Relaxed crystal structures

IF3 (Pnma), relaxed in r2SCAN+D4:
{"group": "Pnma", "cell": {"a": 8.718, "b": 6.636, "c": 4.652}, "sites": [["I", "4c", 0.1879, 0.25, -0.0031], ["F", "4c", 0.0677, 0.25, 0.3337], ["F", "8d", 0.168, 0.5464, 0.0641]]}

BiCl3 (Pnma), relaxed in r2SCAN+D4:
{"group": "Pnma", "cell": {"a": 7.599, "b": 8.873, "c": 6.315}, "sites": [["Bi", "4c", 0.9354, 0.25, 0.0129], ["Cl", "4c", 0.0489, 0.25, 0.6396], ["Cl", "8d", 0.1746, 0.0622, 0.1423]]}

BiF3 (Pnma), relaxed in r2SCAN+D4:
{"group": "Pnma", "cell": {"a": 6.568, "b": 7.068, "c": 4.696}, "sites": [["Bi", "4c", 0.3636, 0.25, 0.0412], ["F", "4c", 0.5314, 0.25, 0.6108], ["F", "8d", 0.1654, 0.0608, 0.3673]]}

BiBr3 (Pnma), relaxed in r2SCAN+D4:
{"group": "Pnma", "cell": {"a": 7.778, "b": 9.902, "c": 6.731}, "sites": [["Bi", "4c", 0.9532, 0.25, 0.0279], ["Br", "4c", 0.0567, 0.25, 0.6512], ["Br", "8d", 0.1808, 0.065, 0.1562]]}

SbF3 (Pnma), relaxed in r2SCAN+D4:
{"group": "Pnma", "cell": {"a": 7.749, "b": 7.401, "c": 4.379}, "sites": [["Sb", "4c", 0.9496, 0.25, 0.0493], ["F", "4c", 0.013, 0.25, 0.6107], ["F", "8d", 0.1386, 0.0735, 0.0984]]}

BiCl2F (Pnma), relaxed in r2SCAN+D4:
{"group": "Pnma", "cell": {"a": 7.192, "b": 8.406, "c": 5.938}, "sites": [["Bi", "4c", 0.8975, 0.25, -0.0202], ["F", "4c", 0.1269, 0.25, 0.7481], ["Cl", "8d", 0.1228, 0.0537, 0.2318]]}

BiBrCl2 (Pnma), relaxed in r2SCAN+D4:
{"group": "Pnma", "cell": {"a": 8.095, "b": 8.826, "c": 6.423}, "sites": [["Bi", "4c", 0.9456, 0.25, 0.0071], ["Br", "4c", 0.0483, 0.25, 0.6176], ["Cl", "8d", 0.1715, 0.0608, 0.1274]]}

SbBr3 (Pnma), relaxed in r2SCAN+D4:
{"group": "Pnma", "cell": {"a": 8.249, "b": 9.885, "c": 6.771}, "sites": [["Sb", "4c", 0.9902, 0.25, 0.0233], ["Br", "4c", 0.0718, 0.25, 0.6629], ["Br", "8d", 0.1838, 0.0657, 0.1412]]}

BiI3 (Pnma), relaxed in r2SCAN+D4:
{"group": "Pnma", "cell": {"a": 8.199, "b": 11.333, "c": 7.252}, "sites": [["Bi", "4c", 0.9651, 0.25, 0.0426], ["I", "4c", 0.0628, 0.25, 0.6606], ["I", "8d", 0.1858, 0.0696, 0.1707]]}
